Relaxed structures from a DFT study of Ta on Cu's site at the 1/2⟨110⟩ edge dislocation in Cu (Fm-3m)

They can include metastable forms and reference structures, such as a clean host or a free molecule. Learned potentials proposed many of the starting structures, and made any amorphous part.

The defect in the dipole's cell (Cu743Ta), relaxed in PBEsol with the first 502 atoms held:
744
Lattice="39.2928 0 0 0.0652 24.6673 2.1821 0 0 8.7284" pbc="T T T"
Cu 12.999 1.242 0.629
Cu 15.63 1.194 0.639
Cu 18.799 7.198 0.646
Cu 26.096 0.787 0.714
Cu 28.706 0.751 0.716
Cu 31.32 0.75 0.717
Cu 33.928 0.782 0.716
Cu 23.487 0.863 0.704
Cu 36.534 0.855 0.705
Cu 20.872 0.974 0.684
Cu 39.145 0.963 0.687
Cu 18.251 1.096 0.66
Cu 4.413 7.314 0.707
Cu 16.393 7.328 0.745
Cu 6.801 7.376 0.841
Cu 14.007 7.36 0.882
Cu 9.194 7.347 0.952
Cu 11.606 7.337 0.968
Cu 11.69 3.262 1.247
Cu 1.09 3.043 1.344
Cu 19.637 3.057 1.338
Cu 3.714 3.163 1.313
Cu 6.355 3.248 1.277
Cu 14.358 3.248 1.267
Cu 17.007 3.177 1.303
Cu 9.016 3.266 1.251
Cu 25.071 9.005 1.345
Cu 27.552 8.967 1.328
Cu 30.038 8.955 1.322
Cu 32.524 8.962 1.328
Cu 35.009 8.998 1.342
Cu 27.433 2.8 1.384
Cu 30.016 2.782 1.385
Cu 32.599 2.797 1.386
Cu 35.184 2.846 1.381
Cu 22.25 2.94 1.364
Cu 24.846 2.852 1.379
Cu 37.776 2.931 1.367
Cu 22.6 9.085 1.366
Cu 37.483 9.075 1.36
Cu 0.648 9.191 1.385
Cu 20.147 9.207 1.397
Cu 17.708 9.346 1.448
Cu 25.18 15.216 1.362
Cu 34.923 15.206 1.37
Cu 22.742 15.31 1.433
Cu 15.269 9.433 1.52
Cu 20.303 15.45 1.482
Cu 17.848 15.568 1.511
Cu 12.832 9.444 1.587
Cu 10.356 5.27 1.825
Cu 13.034 5.269 1.841
Cu 4.961 5.233 1.935
Cu 15.742 5.24 1.909
Cu 7.671 5.276 1.856
Cu 28.846 17.306 1.912
Cu 31.258 17.299 1.918
Cu 21.044 5.02 2.031
Cu 38.989 5.01 2.039
Cu 2.3 5.124 2.001
Cu 18.425 5.138 1.986
Cu 26.448 17.282 2.005
Cu 33.654 17.268 2.021
Cu 28.745 4.833 2.072
Cu 31.298 4.831 2.073
Cu 23.625 4.925 2.056
Cu 26.189 4.862 2.068
Cu 33.853 4.858 2.071
Cu 36.414 4.918 2.061
Cu 28.811 11.034 2.053
Cu 31.277 11.031 2.054
Cu 33.744 11.046 2.075
Cu 23.883 11.112 2.106
Cu 26.346 11.054 2.075
Cu 36.209 11.102 2.103
Cu 21.429 11.22 2.137
Cu 24.061 17.325 2.143
Cu 18.982 11.357 2.171
Cu 16.533 11.468 2.212
Cu 21.652 17.459 2.234
Cu 27.432 23.404 2.246
Cu 30.076 23.39 2.249
Cu 32.718 23.4 2.246
Cu 24.803 23.457 2.235
Cu 35.344 23.451 2.234
Cu 22.181 23.559 2.213
Cu 19.561 23.681 2.189
Cu 16.947 23.789 2.17
Cu 19.193 17.585 2.266
Cu 14.316 1.224 2.814
Cu 16.941 1.15 2.831
Cu 24.998 6.94 2.784
Cu 27.512 6.899 2.781
Cu 30.03 6.886 2.78
Cu 32.547 6.896 2.782
Cu 35.064 6.934 2.784
Cu 22.495 7.017 2.787
Cu 37.572 7.008 2.784
Cu 0.765 7.115 2.794
Cu 20.02 7.13 2.805
Cu 3.209 7.248 2.841
Cu 25.143 13.148 2.826
Cu 27.597 13.119 2.782
Cu 30.048 13.114 2.764
Cu 32.5 13.112 2.784
Cu 34.956 13.138 2.828
Cu 30.013 0.746 2.898
Cu 24.791 0.82 2.893
Cu 27.4 0.765 2.898
Cu 32.625 0.761 2.899
Cu 35.231 0.814 2.894
Cu 22.18 0.915 2.877
Cu 37.838 0.906 2.879
Cu 19.562 1.036 2.854
Cu 17.591 7.269 2.869
Cu 22.69 13.235 2.871
Cu 20.244 13.369 2.907
Cu 17.794 13.494 2.938
Cu 5.608 7.36 2.953
Cu 15.2 7.36 2.996
Cu 20.692 19.578 3.042
Cu 18.099 19.684 3.009
Cu 12.81 7.347 3.118
Cu 7.995 7.365 3.088
Cu 23.334 19.458 3.099
Cu 10.399 7.336 3.155
Cu 26.039 19.384 3.182
Cu 28.735 19.375 3.229
Cu 31.409 19.37 3.226
Cu 34.108 19.375 3.173
Cu 7.683 3.263 3.444
Cu 10.353 3.264 3.428
Cu 13.026 3.259 3.437
Cu 20.946 2.996 3.534
Cu 39.077 2.984 3.539
Cu 2.4 3.104 3.512
Cu 18.324 3.12 3.504
Cu 5.032 3.214 3.477
Cu 15.685 3.222 3.467
Cu 23.833 9.04 3.537
Cu 26.311 8.982 3.518
Cu 28.795 8.958 3.506
Cu 31.281 8.956 3.506
Cu 33.767 8.975 3.517
Cu 36.248 9.031 3.533
Cu 26.4 15.2 3.506
Cu 28.835 15.202 3.456
Cu 31.267 15.197 3.458
Cu 33.703 15.189 3.514
Cu 26.14 2.821 3.565
Cu 28.725 2.787 3.567
Cu 31.308 2.786 3.568
Cu 33.891 2.817 3.567
Cu 23.549 2.892 3.555
Cu 36.479 2.884 3.558
Cu 21.371 9.142 3.562
Cu 38.715 9.129 3.553
Cu 18.926 9.278 3.602
Cu 36.143 15.245 3.589
Cu 23.96 15.253 3.582
Cu 21.523 15.38 3.643
Cu 14.05 9.445 3.74
Cu 16.489 9.4 3.664
Cu 19.077 15.513 3.68
Cu 16.613 15.611 3.704
Cu 22.108 21.536 3.732
Cu 19.487 21.659 3.703
Cu 16.885 21.76 3.683
Cu 24.745 21.429 3.769
Cu 27.402 21.386 3.801
Cu 30.075 21.38 3.811
Cu 32.746 21.379 3.798
Cu 35.399 21.422 3.766
Cu 9.018 5.274 4.016
Cu 11.693 5.269 4.009
Cu 17.093 5.196 4.133
Cu 6.315 5.265 4.074
Cu 14.385 5.262 4.051
Cu 27.644 17.294 4.13
Cu 30.053 17.308 4.084
Cu 32.459 17.282 4.141
Cu 24.909 4.889 4.246
Cu 35.132 4.884 4.25
Cu 22.338 4.968 4.228
Cu 37.699 4.961 4.234
Cu 0.993 5.065 4.204
Cu 19.741 5.077 4.194
Cu 3.622 5.183 4.154
Cu 27.579 11.041 4.244
Cu 30.044 11.031 4.232
Cu 32.511 11.035 4.245
Cu 27.468 4.844 4.253
Cu 30.021 4.828 4.255
Cu 32.575 4.841 4.255
Cu 25.114 11.077 4.273
Cu 34.978 11.068 4.271
Cu 37.438 11.149 4.3
Cu 22.654 11.16 4.304
Cu 20.205 11.288 4.336
Cu 25.255 17.287 4.257
Cu 34.846 17.277 4.274
Cu 15.642 23.831 4.346
Cu 17.758 11.419 4.373
Cu 15.305 11.501 4.418
Cu 22.862 17.388 4.38
Cu 20.428 17.526 4.438
Cu 26.115 23.425 4.424
Cu 28.753 23.394 4.43
Cu 31.399 23.391 4.43
Cu 34.033 23.419 4.424
Cu 23.492 23.503 4.407
Cu 36.653 23.495 4.406
Cu 20.87 23.62 4.383
Cu 18.253 23.739 4.361
Cu 17.949 17.636 4.453
Cu 20.872 0.974 5.048
Cu 18.251 1.096 5.024
Cu 12.999 1.242 4.993
Cu 15.63 1.194 5.003
Cu 26.254 6.915 4.964
Cu 28.771 6.889 4.962
Cu 31.288 6.888 4.963
Cu 33.806 6.911 4.966
Cu 23.744 6.974 4.967
Cu 36.32 6.966 4.966
Cu 21.253 7.069 4.975
Cu 38.819 7.058 4.969
Cu 1.993 7.179 4.992
Cu 18.799 7.198 5.011
Cu 26.37 13.128 4.984
Cu 28.823 13.116 4.951
Cu 31.274 13.112 4.952
Cu 33.728 13.119 4.987
Cu 23.916 13.183 5.031
Cu 36.183 13.174 5.033
Cu 26.096 0.787 5.079
Cu 28.706 0.751 5.08
Cu 31.32 0.75 5.081
Cu 33.928 0.782 5.08
Cu 23.487 0.863 5.068
Cu 36.534 0.855 5.07
Cu 39.145 0.963 5.051
Cu 4.413 7.314 5.071
Cu 16.393 7.328 5.109
Cu 21.467 13.3 5.072
Cu 19.02 13.436 5.105
Cu 16.565 13.54 5.136
Cu 6.801 7.376 5.206
Cu 14.007 7.36 5.246
Cu 22.005 19.517 5.248
Cu 19.391 19.634 5.205
Cu 16.812 19.727 5.182
Cu 9.194 7.347 5.316
Cu 11.606 7.337 5.332
Cu 24.681 19.411 5.322
Cu 35.464 19.403 5.313
Cu 27.392 19.376 5.395
Cu 30.071 19.374 5.415
Cu 32.754 19.367 5.389
Cu 6.355 3.248 5.641
Cu 14.358 3.248 5.632
Cu 9.016 3.266 5.615
Cu 11.69 3.262 5.612
Cu 30.051 15.202 5.632
Cu 27.433 2.8 5.749
Cu 35.184 2.846 5.746
Cu 22.25 2.94 5.728
Cu 24.846 2.852 5.743
Cu 37.776 2.931 5.731
Cu 1.09 3.043 5.708
Cu 19.637 3.057 5.702
Cu 3.714 3.163 5.677
Cu 17.007 3.177 5.668
Cu 25.071 9.005 5.709
Cu 27.552 8.967 5.693
Cu 30.038 8.955 5.686
Cu 32.524 8.962 5.692
Cu 35.009 8.998 5.707
Cu 22.6 9.085 5.73
Cu 37.483 9.075 5.724
Cu 25.18 15.216 5.727
Cu 27.619 15.199 5.657
Cu 32.484 15.189 5.662
Cu 34.923 15.206 5.734
Cu 30.016 2.782 5.75
Cu 32.599 2.797 5.75
Cu 0.648 9.191 5.75
Cu 20.147 9.207 5.761
Cu 17.708 9.346 5.812
Cu 22.742 15.31 5.798
Cu 20.303 15.45 5.846
Cu 15.269 9.433 5.884
Cu 17.848 15.568 5.875
Cu 23.424 21.477 5.933
Cu 20.795 21.598 5.898
Cu 18.184 21.713 5.874
Cu 12.832 9.444 5.951
Cu 26.071 21.399 5.969
Cu 28.737 21.382 5.991
Cu 31.411 21.378 5.99
Cu 34.075 21.391 5.966
Cu 7.671 5.276 6.22
Cu 10.356 5.27 6.189
Cu 13.034 5.268 6.205
Cu 18.425 5.138 6.35
Cu 4.961 5.233 6.299
Cu 15.742 5.24 6.273
Cu 28.846 17.306 6.276
Cu 31.258 17.299 6.282
Cu 28.745 4.833 6.436
Cu 31.298 4.831 6.437
Cu 23.625 4.925 6.421
Cu 26.189 4.862 6.432
Cu 33.853 4.858 6.435
Cu 36.414 4.918 6.425
Cu 21.044 5.02 6.395
Cu 38.989 5.01 6.403
Cu 2.3 5.124 6.365
Cu 28.811 11.034 6.417
Cu 31.277 11.031 6.418
Cu 33.744 11.046 6.439
Cu 26.346 11.054 6.439
Cu 26.448 17.282 6.369
Cu 33.654 17.268 6.385
Cu 23.883 11.112 6.471
Cu 36.209 11.102 6.468
Cu 21.429 11.22 6.501
Cu 18.982 11.357 6.535
Cu 24.061 17.325 6.507
Cu 16.947 23.789 6.534
Cu 16.533 11.468 6.577
Cu 21.652 17.459 6.599
Cu 19.193 17.585 6.631
Cu 27.432 23.404 6.61
Cu 30.076 23.39 6.613
Cu 32.718 23.4 6.61
Cu 24.803 23.457 6.599
Cu 35.344 23.451 6.598
Cu 22.181 23.559 6.577
Cu 19.561 23.681 6.553
Cu 24.998 6.94 7.148
Cu 27.512 6.899 7.145
Cu 30.03 6.886 7.144
Cu 32.547 6.896 7.146
Cu 35.064 6.934 7.148
Cu 37.572 7.008 7.148
Cu 27.597 13.119 7.146
Cu 30.049 13.114 7.128
Cu 32.5 13.112 7.148
Cu 22.18 0.915 7.241
Cu 37.838 0.906 7.243
Cu 19.562 1.036 7.218
Cu 14.316 1.224 7.178
Cu 16.941 1.15 7.195
Cu 22.495 7.017 7.151
Cu 0.765 7.115 7.157
Cu 20.02 7.13 7.168
Cu 3.209 7.248 7.204
Cu 17.591 7.269 7.233
Cu 25.143 13.148 7.19
Cu 34.956 13.138 7.192
Cu 22.69 13.235 7.235
Cu 30.013 0.746 7.262
Cu 24.791 0.82 7.256
Cu 27.4 0.765 7.262
Cu 32.625 0.761 7.263
Cu 35.231 0.814 7.258
Cu 5.608 7.36 7.316
Cu 20.244 13.369 7.271
Cu 17.794 13.494 7.303
Cu 15.2 7.36 7.36
Cu 20.692 19.578 7.406
Cu 18.099 19.684 7.374
Cu 10.399 7.336 7.519
Cu 12.809 7.347 7.482
Cu 7.995 7.365 7.452
Cu 26.039 19.384 7.546
Cu 34.108 19.375 7.537
Cu 23.334 19.458 7.463
Cu 28.735 19.375 7.593
Cu 31.409 19.37 7.59
Cu 5.032 3.214 7.841
Cu 15.685 3.222 7.83
Cu 7.683 3.263 7.808
Cu 10.353 3.264 7.792
Cu 13.026 3.259 7.801
Cu 28.835 15.202 7.82
Cu 31.267 15.197 7.823
Cu 26.14 2.821 7.929
Cu 28.725 2.787 7.931
Cu 31.308 2.786 7.932
Cu 33.891 2.817 7.931
Cu 23.549 2.892 7.919
Cu 36.479 2.884 7.921
Cu 20.946 2.996 7.898
Cu 39.077 2.984 7.902
Cu 2.4 3.104 7.875
Cu 18.324 3.12 7.868
Cu 23.833 9.04 7.901
Cu 26.311 8.982 7.882
Cu 28.795 8.958 7.869
Cu 31.281 8.956 7.869
Cu 33.767 8.975 7.881
Cu 36.248 9.031 7.896
Cu 21.371 9.142 7.926
Cu 38.715 9.129 7.917
Cu 26.4 15.2 7.871
Cu 33.703 15.189 7.878
Cu 23.96 15.253 7.947
Cu 18.926 9.278 7.965
Cu 16.489 9.4 8.028
Cu 36.143 15.245 7.954
Cu 21.523 15.379 8.007
Cu 19.077 15.513 8.045
Cu 16.885 21.76 8.048
Cu 14.05 9.445 8.104
Cu 16.613 15.611 8.069
Cu 24.745 21.429 8.134
Cu 35.399 21.422 8.13
Cu 22.108 21.536 8.097
Cu 19.487 21.659 8.067
Cu 27.402 21.386 8.165
Cu 30.075 21.38 8.176
Cu 32.746 21.379 8.162
Cu 6.315 5.265 8.438
Cu 9.018 5.274 8.38
Cu 11.693 5.269 8.373
Cu 14.385 5.262 8.414
Cu 30.053 17.308 8.448
Cu 3.622 5.183 8.518
Cu 17.093 5.196 8.497
Cu 27.644 17.294 8.494
Cu 32.459 17.282 8.506
Cu 27.468 4.844 8.616
Cu 30.021 4.828 8.618
Cu 32.575 4.841 8.619
Cu 24.909 4.889 8.609
Cu 35.132 4.884 8.613
Cu 22.338 4.968 8.592
Cu 37.699 4.961 8.597
Cu 0.993 5.065 8.568
Cu 19.741 5.077 8.558
Cu 27.579 11.041 8.608
Cu 30.044 11.031 8.596
Cu 32.511 11.035 8.608
Cu 25.114 11.077 8.637
Cu 34.978 11.068 8.635
Cu 25.255 17.287 8.622
Cu 34.846 17.277 8.638
Cu 37.438 11.149 8.663
Cu 22.654 11.16 8.668
Cu 20.205 11.288 8.699
Cu 17.758 11.419 8.737
Cu 22.862 17.388 8.744
Cu 20.87 23.62 8.748
Cu 18.253 23.739 8.725
Cu 15.642 23.831 8.711
Cu 15.305 11.501 8.782
Cu 20.428 17.526 8.803
Cu 17.949 17.636 8.818
Cu 26.115 23.425 8.789
Cu 28.753 23.394 8.795
Cu 31.399 23.391 8.795
Cu 34.033 23.419 8.789
Cu 23.492 23.503 8.771
Cu 36.653 23.495 8.771
Cu 26.254 6.915 9.328
Cu 28.771 6.889 9.326
Cu 31.288 6.888 9.327
Cu 33.806 6.911 9.329
Cu 23.744 6.974 9.331
Cu 36.32 6.966 9.33
Cu 21.253 7.069 9.338
Cu 38.819 7.058 9.332
Cu 26.37 13.128 9.349
Cu 28.823 13.116 9.315
Cu 31.274 13.112 9.317
Cu 1.993 7.179 9.356
Cu 33.728 13.119 9.352
Cu 23.916 13.183 9.396
Cu 36.183 13.174 9.398
Cu 21.467 13.3 9.436
Cu 19.02 13.436 9.47
Cu 16.565 13.54 9.501
Cu 16.812 19.727 9.546
Cu 22.005 19.517 9.613
Cu 19.391 19.634 9.57
Cu 24.681 19.411 9.687
Cu 35.464 19.403 9.677
Cu 27.392 19.376 9.76
Cu 30.071 19.374 9.78
Cu 32.754 19.367 9.753
Cu 27.619 15.199 10.022
Cu 30.051 15.202 9.997
Cu 32.484 15.189 10.027
Cu 18.184 21.713 10.239
Cu 26.071 21.399 10.334
Cu 34.075 21.391 10.331
Cu 23.424 21.477 10.297
Cu 20.795 21.598 10.263
Cu 28.737 21.382 10.356
Cu 31.411 21.378 10.355
Cu 5.089 1.187 0.641
Cu 7.713 1.243 0.627
Cu 10.354 1.256 0.625
Cu 2.469 1.085 0.664
Cu 3.088 9.327 1.432
Cu 37.358 15.302 1.439
Cu 5.526 9.429 1.5
Cu 0.503 15.438 1.484
Cu 2.958 15.558 1.513
Cu 15.379 15.643 1.531
Cu 12.9 15.677 1.545
Cu 10.4 9.44 1.608
Cu 7.966 9.451 1.574
Cu 5.434 15.634 1.55
Cu 7.926 15.674 1.565
Cu 10.414 15.688 1.552
Cu 38.663 11.206 2.131
Cu 6.505 23.868 2.145
Cu 1.817 11.342 2.163
Cu 4.265 11.457 2.207
Cu 36.038 17.319 2.158
Cu 38.447 17.452 2.245
Cu 37.96 23.552 2.214
Cu 1.285 23.671 2.192
Cu 3.898 23.783 2.167
Cu 9.115 23.897 2.154
Cu 11.729 23.895 2.161
Cu 14.341 23.865 2.162
Cu 6.721 11.507 2.261
Cu 9.176 11.528 2.289
Cu 11.626 11.528 2.29
Cu 14.079 11.516 2.259
Cu 1.612 17.576 2.272
Cu 4.085 17.669 2.277
Cu 6.637 17.729 2.276
Cu 14.197 17.732 2.276
Cu 16.702 17.677 2.273
Cu 9.194 17.755 2.278
Cu 11.686 17.756 2.278
Cu 3.779 1.139 2.833
Cu 6.399 1.224 2.812
Cu 9.031 1.253 2.806
Cu 11.678 1.252 2.808
Cu 1.16 1.023 2.857
Cu 37.406 13.225 2.871
Cu 0.557 13.355 2.904
Cu 3.006 13.48 2.938
Cu 5.469 13.564 2.977
Cu 7.938 13.602 3.003
Cu 10.408 13.608 3.008
Cu 12.873 13.602 2.994
Cu 15.336 13.571 2.969
Cu 0.139 19.569 3.042
Cu 2.729 19.675 3.01
Cu 5.301 19.758 2.971
Cu 7.869 19.805 2.966
Cu 10.427 19.817 2.987
Cu 12.98 19.805 2.99
Cu 15.534 19.761 2.994
Cu 36.802 19.451 3.092
Cu 1.868 9.256 3.586
Cu 4.307 9.385 3.646
Cu 38.574 15.369 3.647
Cu 6.544 21.844 3.643
Cu 6.747 9.443 3.724
Cu 1.722 15.499 3.682
Cu 4.185 15.594 3.703
Cu 6.679 15.658 3.736
Cu 9.18 15.676 3.732
Cu 11.663 15.682 3.731
Cu 14.141 15.663 3.721
Cu 38.029 21.529 3.732
Cu 1.355 21.648 3.704
Cu 3.957 21.753 3.677
Cu 14.299 21.829 3.677
Cu 9.128 21.859 3.665
Cu 11.713 21.858 3.674
Cu 9.184 9.444 3.78
Cu 11.618 9.435 3.784
Cu 0.593 11.273 4.329
Cu 5.203 23.827 4.339
Cu 7.809 23.884 4.333
Cu 10.42 23.899 4.339
Cu 13.033 23.883 4.342
Cu 3.035 11.393 4.363
Cu 5.491 11.489 4.411
Cu 37.238 17.383 4.393
Cu 0.377 17.516 4.442
Cu 5.348 17.7 4.41
Cu 7.927 17.742 4.41
Cu 39.271 23.609 4.384
Cu 2.594 23.729 4.36
Cu 7.949 11.52 4.456
Cu 10.407 11.514 4.474
Cu 12.852 11.524 4.46
Cu 2.846 17.623 4.463
Cu 12.943 17.746 4.455
Cu 15.449 17.709 4.457
Cu 10.44 17.754 4.465
Cu 2.469 1.085 5.027
Cu 5.088 1.189 5.005
Cu 7.713 1.245 4.991
Cu 10.355 1.257 4.989
Cu 38.629 13.289 5.071
Cu 1.779 13.42 5.104
Cu 4.225 13.504 5.13
Cu 6.586 19.827 5.13
Cu 6.703 13.568 5.169
Cu 9.184 13.581 5.183
Cu 11.641 13.605 5.186
Cu 14.104 13.592 5.166
Cu 38.126 19.51 5.244
Cu 1.441 19.624 5.204
Cu 4.021 19.719 5.177
Cu 9.144 19.812 5.164
Cu 11.7 19.813 5.169
Cu 14.255 19.787 5.172
Cu 3.089 9.326 5.797
Cu 37.358 15.302 5.803
Cu 5.247 21.807 5.85
Cu 7.841 21.861 5.844
Cu 5.526 9.427 5.865
Cu 7.967 9.45 5.939
Cu 0.5 15.438 5.851
Cu 2.948 15.55 5.875
Cu 5.411 15.588 5.884
Cu 7.949 15.628 5.901
Cu 15.379 15.642 5.895
Cu 10.424 15.68 5.914
Cu 12.902 15.677 5.911
Cu 36.715 21.471 5.931
Cu 39.339 21.59 5.897
Cu 2.656 21.705 5.872
Cu 13.007 21.849 5.854
Cu 15.591 21.8 5.861
Cu 10.422 21.864 5.852
Cu 10.4 9.439 5.974
Cu 38.664 11.207 6.496
Cu 1.817 11.34 6.529
Cu 36.031 17.318 6.522
Cu 3.897 23.785 6.533
Cu 6.506 23.868 6.517
Cu 9.116 23.899 6.519
Cu 11.729 23.896 6.522
Cu 14.339 23.863 6.525
Cu 4.265 11.454 6.571
Cu 6.72 11.507 6.62
Cu 14.079 11.517 6.624
Cu 38.436 17.452 6.608
Cu 1.582 17.576 6.637
Cu 4.06 17.67 6.64
Ta 6.638 17.732 6.642
Cu 14.207 17.732 6.64
Cu 16.708 17.677 6.637
Cu 9.218 17.757 6.642
Cu 11.716 17.756 6.642
Cu 37.961 23.551 6.577
Cu 1.286 23.671 6.553
Cu 9.176 11.524 6.654
Cu 11.626 11.526 6.655
Cu 1.155 1.029 7.225
Cu 3.779 1.141 7.197
Cu 6.399 1.227 7.175
Cu 9.03 1.255 7.171
Cu 11.683 1.257 7.176
Cu 37.407 13.226 7.235
Cu 0.56 13.357 7.272
Cu 3.01 13.483 7.302
Cu 5.469 13.551 7.34
Cu 15.335 13.571 7.333
Cu 7.939 13.587 7.367
Cu 10.404 13.611 7.372
Cu 12.87 13.603 7.362
Cu 0.137 19.569 7.404
Cu 2.716 19.683 7.376
Cu 5.266 19.803 7.369
Cu 10.439 19.826 7.353
Cu 12.982 19.806 7.352
Cu 15.534 19.762 7.358
Cu 7.902 19.856 7.365
Cu 36.803 19.45 7.456
Cu 1.869 9.258 7.952
Cu 4.307 9.387 8.011
Cu 38.575 15.371 8.012
Cu 1.731 15.505 8.048
Cu 6.544 21.843 8.028
Cu 14.299 21.829 8.04
Cu 9.152 21.89 8.041
Cu 11.72 21.865 8.038
Cu 6.747 9.447 8.087
Cu 9.184 9.446 8.145
Cu 4.198 15.606 8.072
Cu 6.68 15.616 8.124
Cu 9.166 15.688 8.1
Cu 11.655 15.687 8.098
Cu 14.14 15.665 8.086
Cu 38.029 21.528 8.096
Cu 1.347 21.654 8.068
Cu 3.93 21.78 8.052
Cu 11.616 9.44 8.151
Cu 0.596 11.274 8.694
Cu 3.041 11.405 8.731
Cu 39.269 23.611 8.749
Cu 2.581 23.743 8.73
Cu 5.201 23.83 8.705
Cu 7.81 23.887 8.699
Cu 10.432 23.915 8.708
Cu 13.036 23.885 8.707
Cu 5.492 11.493 8.778
Cu 7.948 11.524 8.823
Cu 10.401 11.528 8.841
Cu 12.85 11.526 8.825
Cu 37.238 17.383 8.756
Cu 0.377 17.518 8.814
Cu 2.845 17.631 8.817
Cu 12.943 17.748 8.828
Cu 15.45 17.71 8.82
Cu 10.441 17.763 8.82
Cu 5.345 17.706 8.871
Cu 7.928 17.75 8.872
Cu 38.63 13.289 9.434
Cu 1.785 13.426 9.468
Cu 4.24 13.532 9.502
Cu 11.635 13.611 9.55
Cu 14.103 13.592 9.529
Cu 4.002 19.728 9.549
Cu 6.586 19.785 9.517
Cu 9.162 19.823 9.536
Cu 11.709 19.818 9.536
Cu 14.257 19.788 9.537
Cu 6.704 13.567 9.554
Cu 9.17 13.61 9.553
Cu 38.123 19.51 9.61
Cu 1.431 19.628 9.572
Cu 2.649 21.708 10.239
Cu 5.249 21.794 10.21
Cu 7.839 21.848 10.205
Cu 15.592 21.801 10.225
Cu 10.428 21.867 10.219
Cu 13.01 21.851 10.223
Cu 36.715 21.471 10.295
Cu 39.336 21.592 10.266
